Relaxed structures: P63/mmc Sc2O2S(0001) on Fd-3m Ge(111)

4 cells of Sc2O2S(0001) on 3 of Ge(111), with [2-1-10] along [1-21]; the film is strained by −1.8% and −1.8% in the plane and +1.4% along its normal. The learned potential PET-MAD placed the film on the substrate, for up to three pairs of terminations. DFT then relaxed up to 6 Å on each side of the interface, with the rest of the substrate held and the rest of the film rigid, and the same atoms of each slab alone.

The interface (42 Ge, 3 H, 24 O, 12 S and 24 Sc atoms), relaxed in r2SCAN+rVV10:
105
Lattice="0 6.9296 0 -6.0012 -3.4648 0 0 0 56" pbc="T T F"
H -5.991 1.156 7.117
H -1.99 1.156 7.117
H -3.99 4.621 7.117
Ge -5.992 1.157 8.659
Ge -1.992 1.157 8.659
Ge -3.992 4.622 8.659
Ge -5.993 -1.153 9.438
Ge -3.993 2.312 9.438
Ge -1.992 5.776 9.438
Ge -5.994 -1.154 11.883
Ge -3.993 2.311 11.883
Ge -1.993 5.775 11.883
Ge -3.994 0.001 12.706
Ge -5.994 3.465 12.706
Ge -1.993 3.465 12.706
Ge -4.001 0 15.155
Ge 0 0 15.155
Ge -2 3.465 15.155
Ge -4.001 -2.31 15.971
Ge -2 1.155 15.971
Ge 0 4.62 15.971
Ge -4.001 -2.31 18.421
Ge -2 1.155 18.421
Ge 0 4.62 18.421
Ge -2 -1.155 19.238
Ge -4.001 2.31 19.238
Ge 0 2.31 19.238
Ge -2 -1.155 21.688
Ge -4.001 2.31 21.688
Ge 0 2.31 21.688
Ge -4.001 0 22.504
Ge 0 0 22.504
Ge -2 3.465 22.504
Ge -4.004 -0.014 24.961
Ge -0.012 0.008 24.96
Ge -1.987 3.469 24.96
Ge -5.987 1.171 25.77
Ge -2.022 1.159 25.768
Ge -3.994 4.598 25.768
Ge -4.033 -2.268 28.233
Ge -1.947 1.162 28.233
Ge -0.019 4.568 28.235
Ge -3.999 2.309 29.034
Ge -1.999 5.772 28.978
Ge -6 -1.157 29.138
O -3.999 2.311 31.053
O -3.952 -1.14 31.478
O -1.013 0.53 31.478
O -1.032 4.078 31.478
Sc -6 -1.154 31.903
Sc -2.965 0.534 31.979
Sc -2.977 4.096 31.977
Sc -0.054 5.768 31.979
S -4.986 0.604 33.742
S -2.029 2.311 33.741
S -4.985 4.018 33.741
S -2 -1.154 33.795
Sc 0.001 2.311 35.546
Sc -3.003 0.583 35.566
Sc -5.995 2.311 35.566
Sc -3.003 4.039 35.566
O -4.009 -1.154 36.094
O -0.996 0.586 36.094
O -4 2.311 36.111
O -0.996 4.036 36.094
O -3.001 0.579 37.746
O 0 2.311 37.746
O -3.001 4.043 37.746
O 0 5.776 37.746
Sc -4 -1.154 38.289
Sc -0.999 0.579 38.289
Sc -4 2.311 38.289
Sc -0.999 4.044 38.289
S -5 -2.886 40.096
S -1.999 -1.154 40.096
S -5 0.579 40.096
S -1.999 2.311 40.096
Sc -4.001 -1.155 41.904
Sc -1.001 0.577 41.904
Sc -4.001 2.31 41.904
Sc -1.001 4.042 41.904
O -3.001 0.578 42.447
O 0 2.31 42.447
O -3.001 4.043 42.447
O 0 5.775 42.447
O -4.005 -1.155 44.095
O -1.004 0.577 44.095
O -4.005 2.31 44.095
O -1.004 4.042 44.095
Sc -3.005 0.576 44.63
Sc -0.004 2.308 44.63
Sc -3.005 4.041 44.63
Sc -0.004 5.773 44.63
S -5.006 0.574 46.433
S -2.005 2.306 46.433
S -5.006 4.039 46.433
S -2.005 5.771 46.433
Sc -3.006 0.577 48.229
Sc -0.006 2.309 48.229
Sc -3.006 4.042 48.229
Sc -0.006 5.774 48.229
O -4.006 -1.155 48.831
O -1.005 0.578 48.831
O -4.006 2.31 48.831
O -1.005 4.042 48.831

The strained slab of P63/mmc Sc2O2S(0001) alone (24 O, 12 S and 24 Sc atoms), relaxed in r2SCAN+rVV10:
60
Lattice="0 6.9296 0 -6.0012 -3.4648 0 0 0 30.72" pbc="T T F"
O -4.003 -1.153 6.628
O -1.002 0.579 6.629
O -4.003 2.312 6.628
O -1.002 4.044 6.629
Sc -3.003 0.58 7.222
Sc -0.002 2.312 7.222
Sc -3.002 4.045 7.222
Sc -0.002 5.778 7.222
S -5.003 -2.886 9.018
S -2.002 -1.153 9.019
S -5.003 0.579 9.018
S -2.002 2.312 9.018
Sc -3.002 0.579 10.824
Sc -0.002 2.311 10.825
Sc -3.002 4.043 10.824
Sc -0.002 5.776 10.824
O -4.003 -1.154 11.362
O -1.002 0.579 11.362
O -4.002 2.311 11.362
O -1.002 4.044 11.362
O -3.002 0.579 13.007
O -0.002 2.311 13.007
O -3.002 4.044 13.007
O -0.002 5.776 13.007
Sc -4.002 -1.153 13.55
Sc -1.001 0.579 13.55
Sc -4.002 2.312 13.55
Sc -1.001 4.044 13.55
S -5.001 -2.886 15.357
S -2.001 -1.153 15.357
S -5.001 0.579 15.357
S -2.001 2.311 15.357
Sc -4.003 -1.155 17.165
Sc -1.002 0.578 17.165
Sc -4.003 2.31 17.165
Sc -1.002 4.042 17.165
O -3.003 0.578 17.708
O -0.002 2.311 17.708
O -3.003 4.043 17.708
O -0.002 5.775 17.708
O -4.007 -1.155 19.356
O -1.006 0.578 19.356
O -4.007 2.31 19.356
O -1.006 4.042 19.356
Sc -3.006 0.576 19.89
Sc -0.006 2.309 19.89
Sc -3.006 4.041 19.89
Sc -0.006 5.774 19.89
S -5.007 -2.89 21.694
S -2.007 -1.158 21.694
S -5.007 0.574 21.694
S -2.007 2.307 21.694
Sc -3.008 0.577 23.489
Sc -0.007 2.31 23.489
Sc -3.008 4.042 23.489
Sc -0.007 5.774 23.489
O -4.008 -1.154 24.091
O -1.007 0.578 24.091
O -4.008 2.31 24.091
O -1.007 4.043 24.091
